Relaxed structures from a DFT study of these cases:
- rutile TiO2 with 2 V for Ti and 2 N for O in 8 formula units; lowest arrangement found, stress-free
- anatase TiO2 with 2 V for Ti and 2 N for O in 8 formula units; lowest arrangement found, stress-free
- α-PbO2-type TiO2 with 2 V for Ti and 2 N for O in 8 formula units; lowest arrangement found, stress-free

They can include metastable forms, forms that only their symmetry keeps from distorting, and reference structures, such as a clean host or a free molecule. Many lattices were held, and may come from another functional. Learned potentials proposed many of the starting structures, and made any amorphous part.

A crystal, started in the rutile structure (Ti3VNO7), loosely relaxed in PBEsol with the lattice free:
{"group": "Cm", "cell": {"a": 13.359, "b": 6.444, "c": 6.588, "beta": 118.67}, "sites": [["N", "2a", 0.0135, 0, 0.3187], ["N", "2a", 0.2527, 0, 0.5603], ["O", "2a", 0.0041, 0, 0.6978], ["O", "2a", 0.0095, 0.5, 0.2211], ["O", "2a", 0.2502, 0.5, 0.4545], ["O", "2a", 0.2544, 0.5, 0.0637], ["O", "2a", 0.2629, 0, 0.9584], ["O", "2a", 0.4942, 0, 0.8101], ["O", "4b", 0.1276, 0.1965, 0.1196], ["O", "4b", 0.1281, 0.3008, 0.6409], ["O", "4b", 0.3774, 0.1967, 0.3809], ["O", "4b", 0.3778, 0.3016, 0.878], ["Ti", "2a", 0.1135, 0.5, 0.1177], ["Ti", "2a", 0.2454, 0.5, 0.7587], ["Ti", "2a", 0.2469, 0, 0.2306], ["Ti", "2a", 0.3646, 0.5, 0.3763], ["Ti", "2a", 0.4954, 0.5, 0.9902], ["Ti", "2a", 0.4966, 0, 0.4921], ["V", "2a", 0.1092, 0, 0.5963], ["V", "2a", 0.3563, 0, 0.835]]}

A crystal, started in the rutile structure (Ti3VNO7), loosely relaxed in PBEsol with the lattice free:
{"group": "Cm", "cell": {"a": 13.354, "b": 6.437, "c": 6.606, "beta": 119.03}, "sites": [["N", "2a", 0.1203, 0, 0.9417], ["N", "2a", 0.1204, 0, 0.317], ["O", "2a", 0.1195, 0.5, 0.43], ["O", "2a", 0.1195, 0.5, 0.8202], ["O", "2a", 0.3651, 0, 0.1785], ["O", "2a", 0.3652, 0.5, 0.6721], ["O", "2a", 0.369, 0, 0.5693], ["O", "2a", 0.3753, 0.5, 0.0738], ["O", "4b", 0.2448, 0.3014, 0.2476], ["O", "4b", 0.2448, 0.1956, 0.7513], ["O", "4b", 0.4947, 0.1983, 0.002], ["O", "4b", 0.4953, 0.3041, 0.5035], ["Ti", "2a", 0.0008, 0.5, 0.5184], ["Ti", "2a", 0.1198, 0.5, 0.1467], ["Ti", "2a", 0.1205, 0, 0.626], ["Ti", "2a", 0.2539, 0.5, 0.7726], ["Ti", "2a", 0.3699, 0.5, 0.4005], ["Ti", "2a", 0.3709, 0, 0.8487], ["V", "2a", 0.0104, 0, 0.0467], ["V", "2a", 0.2423, 0, 0.2104]]}

A crystal, started in the rutile structure (Ti3VNO7), loosely relaxed in PBEsol with the lattice free:
{"group": "Ima2", "cell": {"a": 6.429, "b": 6.613, "c": 11.716}, "sites": [["N", "4b", 0.25, 0.5469, 0.2423], ["O", "4b", 0.25, 0.5455, 0.4885], ["O", "4b", 0.25, 0.5592, 0.0078], ["O", "4b", 0.25, 0.5658, 0.7442], ["O", "8c", 0.0512, 0.2433, 0.1236], ["O", "8c", 0.0541, 0.2357, 0.3733], ["Ti", "4b", 0.25, 0.2276, 0.2511], ["Ti", "4b", 0.25, 0.2342, 0.0025], ["Ti", "4b", 0.25, 0.7447, 0.8859], ["V", "4b", 0.25, 0.7202, 0.1413]]}

A crystal, started in the rutile structure (Ti3VNO7), loosely relaxed in PBEsol with the lattice free:
{"group": "Cm", "cell": {"a": 13.419, "b": 6.449, "c": 6.59, "beta": 119.18}, "sites": [["N", "2a", 0.1379, 0, 0.3394], ["N", "2a", 0.3913, 0, 0.1855], ["O", "2a", 0.1234, 0.5, 0.4325], ["O", "2a", 0.1353, 0, 0.9486], ["O", "2a", 0.1361, 0.5, 0.8425], ["O", "2a", 0.3773, 0, 0.5618], ["O", "2a", 0.3789, 0.5, 0.6838], ["O", "2a", 0.3812, 0.5, 0.0813], ["O", "4b", 0.0047, 0.3032, 0.9973], ["O", "4b", 0.0055, 0.199, 0.512], ["O", "4b", 0.2549, 0.1965, 0.7563], ["O", "4b", 0.2557, 0.3011, 0.2612], ["Ti", "2a", 0.122, 0, 0.638], ["Ti", "2a", 0.1233, 0.5, 0.1142], ["Ti", "2a", 0.2407, 0.5, 0.7416], ["Ti", "2a", 0.3724, 0.5, 0.3703], ["Ti", "2a", 0.3727, 0, 0.8582], ["Ti", "2a", 0.4919, 0.5, 0.9898], ["V", "2a", 0.2367, 0, 0.2582], ["V", "2a", 0.4854, 0, 0.4605]]}

A crystal, started in the rutile structure (Ti3VNO7), loosely relaxed in PBEsol with the lattice free:
{"group": "Cm", "cell": {"a": 6.597, "b": 6.445, "c": 5.863, "beta": 91.01}, "sites": [["N", "2a", 0.196, 0.5, 0.5221], ["O", "2a", 0.1858, 0.5, 0.9961], ["O", "2a", 0.2875, 0, 0.0166], ["O", "2a", 0.3075, 0, 0.5122], ["O", "4b", 0.4945, 0.3038, 0.2575], ["O", "4b", 0.4986, 0.3007, 0.7562], ["Ti", "2a", 0.0123, 0, 0.4937], ["Ti", "2a", 0.4889, 0, 0.227], ["Ti", "2a", 0.4973, 0.5, 0.9907], ["V", "2a", 0.0211, 0.5, 0.7182]]}

A crystal, started in the rutile structure (2 N, 14 O, 6 Ti and 2 V atoms), relaxed in PBEsol with the lattice free:
24
Lattice="4.6144 4.6059 -0.0179 4.6074 -4.5989 0.011 -4.6065 0.0153 -5.8558" pbc="T T T"
Ti 4.597 0 -5.762
O -3.15 1.411 -5.827
V 0.108 -0.043 -5.685
N 0.954 -0.913 -4.546
O -0.861 0.907 -4.482
O 3.686 0.917 -4.426
O 0.901 3.695 -4.437
Ti 2.319 2.335 -4.31
V 2.246 -2.402 -4.236
N 1.404 -3.217 -3.063
O 3.198 -1.435 -3.024
O 1.39 1.436 -2.974
O 3.212 3.258 -2.972
Ti 4.555 -0.031 -2.818
Ti -0.01 0.069 -2.837
O 3.667 0.921 -1.554
O 3.724 -3.644 -1.478
O 0.934 -0.864 -1.525
Ti 2.297 -2.25 -1.36
O 5.481 -0.896 -1.435
Ti 2.354 2.304 -1.361
O 5.998 1.4 -0.075
O 3.278 3.232 -0.103
O 3.223 -1.361 -0.028

A crystal, started in the rutile structure (2 N, 14 O, 6 Ti and 2 V atoms), relaxed in r2SCAN+rVV10 with the lattice free:
24
Lattice="4.6077 4.5984 -0.0167 4.6001 -4.5908 0.0113 -4.6004 0.0143 -5.8737" pbc="T T T"
Ti 4.574 -0.01 -5.793
O -3.142 1.406 -5.836
V 0.135 -0.053 -5.711
N 0.956 -0.904 -4.553
O -0.852 0.905 -4.489
O 3.677 0.913 -4.43
O 0.893 3.686 -4.444
V 2.237 -2.431 -4.26
Ti 2.313 2.34 -4.338
N 1.41 -3.216 -3.067
O 3.191 -1.438 -3.025
O 1.386 1.44 -2.974
O 3.204 3.256 -2.973
Ti -0.019 0.087 -2.857
Ti 4.532 -0.041 -2.844
O 3.661 0.917 -1.558
O 3.721 -3.634 -1.469
O 0.931 -0.858 -1.526
Ti 2.294 -2.226 -1.374
O 5.467 -0.892 -1.43
Ti 2.362 2.292 -1.383
O 5.994 1.406 -0.067
O 3.272 3.223 -0.1
O 3.214 -1.356 -0.014

A crystal, started in the rutile structure (2 N, 14 O, 6 Ti and 2 V atoms), relaxed in LDA with the lattice free:
24
Lattice="4.5716 4.5623 -0.0155 4.5648 -4.5556 0.0095 -4.5643 0.0129 -5.8058" pbc="T T T"
O -3.127 1.392 -5.772
Ti 4.547 -0.006 -5.727
V 0.104 -0.041 -5.649
N 0.945 -0.903 -4.501
O -0.856 0.903 -4.443
O 3.651 0.908 -4.378
O 0.893 3.658 -4.389
Ti 2.299 2.316 -4.289
V 2.223 -2.38 -4.215
N 1.392 -3.187 -3.03
O 3.171 -1.421 -2.996
O 1.378 1.42 -2.941
O 3.185 3.226 -2.936
Ti 4.515 -0.033 -2.805
Ti -0.006 0.067 -2.828
O 3.689 -3.611 -1.459
O 0.924 -0.858 -1.505
O 3.637 0.907 -1.522
Ti 2.277 -2.232 -1.367
O 5.434 -0.893 -1.417
Ti 2.334 2.277 -1.364
O 5.942 1.387 -0.067
O 3.241 3.196 -0.083
O 3.193 -1.345 -0.023

A crystal, started in the columbite structure (2 N, 14 O, 6 Ti and 2 V atoms), loosely relaxed in PBEsol with the lattice free:
24
Lattice="0.0021 0.0177 4.8504 4.5133 5.521 0.0218 -4.5076 5.5163 0.0178" pbc="T T T"
O -1.198 2.075 0.363
O -1.103 4.793 0.389
O 3.483 4.875 0.424
O -1.162 7.595 0.452
Ti 0.023 0.989 1.222
Ti 2.242 3.752 1.246
V -2.321 3.782 1.265
V 0.091 6.556 1.284
O 1.254 2.13 2.036
N -3.395 4.846 1.981
O 1.008 4.901 2.029
N 1.168 7.637 1.963
O -1.237 3.415 2.794
O -0.99 6.197 2.828
O 3.475 6.188 2.831
O -1.21 8.961 2.862
Ti -0.036 4.567 3.685
Ti -2.215 7.331 3.682
Ti 2.286 7.341 3.696
Ti 0.007 10.095 3.696
O -3.466 6.206 4.439
O 1.246 3.435 4.464
O 1.004 6.188 4.522
O 1.256 8.964 4.491

A crystal, started in the columbite structure (Ti3VNO7), loosely relaxed in PBEsol with the lattice free:
{"group": "Cc", "cell": {"a": 9.047, "b": 10.936, "c": 4.913, "beta": 91.19}, "sites": [["N", "4a", 0.3904, 0.0622, 0.0628], ["O", "4a", 0.1149, 0.0599, 0.4182], ["O", "4a", 0.1161, 0.4448, 0.8888], ["O", "4a", 0.1354, 0.3101, 0.4117], ["O", "4a", 0.1389, 0.1915, 0.9135], ["O", "4a", 0.3637, 0.312, 0.0834], ["O", "4a", 0.3714, 0.1834, 0.5824], ["O", "4a", 0.3881, 0.4387, 0.5763], ["Ti", "4a", 0.2417, 0.1694, 0.2572], ["Ti", "4a", 0.2469, 0.3393, 0.754], ["Ti", "4a", 0.4986, 0.415, 0.2518], ["V", "4a", 0.4877, 0.0792, 0.775]]}

A crystal, started in the columbite structure (2 N, 14 O, 6 Ti and 2 V atoms), loosely relaxed in PBEsol with the lattice free:
24
Lattice="0 0.0138 4.8507 4.5121 5.5232 0.0154 -4.5046 5.517 0.0153" pbc="T T T"
O -1.266 2.094 0.425
O -1.06 4.838 0.443
O 3.422 4.811 0.403
O -1.233 7.566 0.425
Ti -0.021 0.957 1.238
Ti -2.339 3.716 1.245
Ti -0.034 6.479 1.247
V 2.148 3.739 1.278
O 1.212 2.118 2.046
N 1.106 4.806 2.013
O -3.54 4.855 2.092
O 1.205 7.625 2.056
O -1.257 3.413 2.846
O -1.05 6.144 2.859
O 3.472 6.159 2.89
N -1.196 8.995 2.876
Ti -0.058 4.547 3.688
Ti -2.287 7.286 3.708
Ti 2.226 7.301 3.679
V -0.134 10.014 3.679
O 1.221 3.407 4.513
O -3.499 6.176 4.529
O 1.006 6.169 4.464
O 1.144 8.958 4.471

A crystal, started in the columbite structure (Ti3VNO7), loosely relaxed in PBEsol with the lattice free:
{"group": "P-1", "cell": {"a": 4.848, "b": 7.049, "c": 7.219, "alpha": 78.49, "beta": 89.83, "gamma": 89.39}, "sites": [["N", "2i", 0.4057, 0.8115, 0.5635], ["O", "2i", 0.0717, 0.3039, 0.5774], ["O", "2i", 0.0719, 0.8053, 0.0691], ["O", "2i", 0.0854, 0.5799, 0.8025], ["O", "2i", 0.0931, 0.069, 0.3068], ["O", "2i", 0.4147, 0.5775, 0.3049], ["O", "2i", 0.4199, 0.3051, 0.0802], ["O", "2i", 0.4239, 0.0804, 0.8027], ["Ti", "2i", 0.2447, 0.8406, 0.8391], ["Ti", "2i", 0.2457, 0.3375, 0.3386], ["Ti", "2i", 0.2522, 0.3313, 0.8436], ["V", "2i", 0.2569, 0.8307, 0.3531]]}

A crystal, started in the columbite structure (2 N, 14 O, 6 Ti and 2 V atoms), loosely relaxed in PBEsol with the lattice free:
24
Lattice="-0.0076 -0.0012 4.8731 4.522 5.5133 -0.0083 -4.5271 5.5177 0.0058" pbc="T T T"
O -1.04 4.84 0.397
O 3.524 4.831 0.356
O -1.234 7.59 0.376
N -1.153 2.04 0.452
V -0.107 0.991 1.214
Ti -2.292 3.729 1.231
Ti 2.254 3.696 1.211
Ti -0.024 6.442 1.204
O 1.178 2.048 1.992
O 1.03 4.834 2.026
O 1.232 7.583 2.013
O -3.516 4.763 2.156
O -1.029 6.136 2.821
O 3.498 6.137 2.804
O -1.271 8.886 2.778
O -1.251 3.395 2.855
Ti -0.016 4.529 3.64
Ti 2.208 7.31 3.631
Ti -2.151 7.461 3.557
V 0.2 10.333 3.809
O 1.222 3.4 4.448
N -3.5 6.108 4.509
O 1.041 6.144 4.473
O 1.207 8.9 4.466

A crystal, started in the columbite structure (Ti3VNO7), relaxed in PBEsol with the lattice free:
{"group": "P2_1", "cell": {"a": 7.067, "b": 4.845, "c": 7.179, "beta": 101.44}, "sites": [["N", "2a", 0.0567, 0.4251, 0.4369], ["O", "2a", 0.0565, 0.0773, 0.9246], ["O", "2a", 0.17, 0.58, 0.8028], ["O", "2a", 0.1717, 0.9126, 0.3033], ["O", "2a", 0.3172, 0.0896, 0.691], ["O", "2a", 0.3296, 0.4203, 0.1958], ["O", "2a", 0.445, 0.5877, 0.5776], ["O", "2a", 0.4467, 0.9202, 0.0767], ["Ti", "2a", 0.0852, 0.2489, 0.1572], ["Ti", "2a", 0.4106, 0.7514, 0.838], ["Ti", "2a", 0.4126, 0.7513, 0.3392], ["V", "2a", 0.0822, 0.2538, 0.6484]]}

A crystal, started in the columbite structure (Ti3VNO7), loosely relaxed in r2SCAN+rVV10 with the lattice free:
{"group": "P2_1", "cell": {"a": 7.058, "b": 4.854, "c": 7.197, "beta": 101.54}, "sites": [["N", "2a", 0.0584, 0.4235, 0.437], ["O", "2a", 0.0575, 0.0734, 0.9263], ["O", "2a", 0.1706, 0.5786, 0.8037], ["O", "2a", 0.1712, 0.9111, 0.3041], ["O", "2a", 0.3169, 0.0888, 0.6905], ["O", "2a", 0.3301, 0.4204, 0.1949], ["O", "2a", 0.4449, 0.5873, 0.5771], ["O", "2a", 0.4459, 0.9212, 0.0769], ["Ti", "2a", 0.0853, 0.2478, 0.1559], ["Ti", "2a", 0.4111, 0.7546, 0.839], ["Ti", "2a", 0.4136, 0.7513, 0.3398], ["V", "2a", 0.0824, 0.2601, 0.6469]]}

A crystal, started in the columbite structure (Ti3VNO7), loosely relaxed in LDA with the lattice free:
{"group": "P2_1", "cell": {"a": 7.01, "b": 4.812, "c": 7.1, "beta": 101.26}, "sites": [["N", "2a", 0.0563, 0.4254, 0.4365], ["O", "2a", 0.0565, 0.0799, 0.9226], ["O", "2a", 0.1695, 0.5799, 0.803], ["O", "2a", 0.1716, 0.9133, 0.3029], ["O", "2a", 0.318, 0.0896, 0.6911], ["O", "2a", 0.3295, 0.4202, 0.1956], ["O", "2a", 0.4448, 0.5881, 0.578], ["O", "2a", 0.4465, 0.9198, 0.0771], ["Ti", "2a", 0.0849, 0.2492, 0.1582], ["Ti", "2a", 0.4105, 0.7504, 0.8369], ["Ti", "2a", 0.4131, 0.7519, 0.3378], ["V", "2a", 0.0815, 0.2503, 0.6501]]}
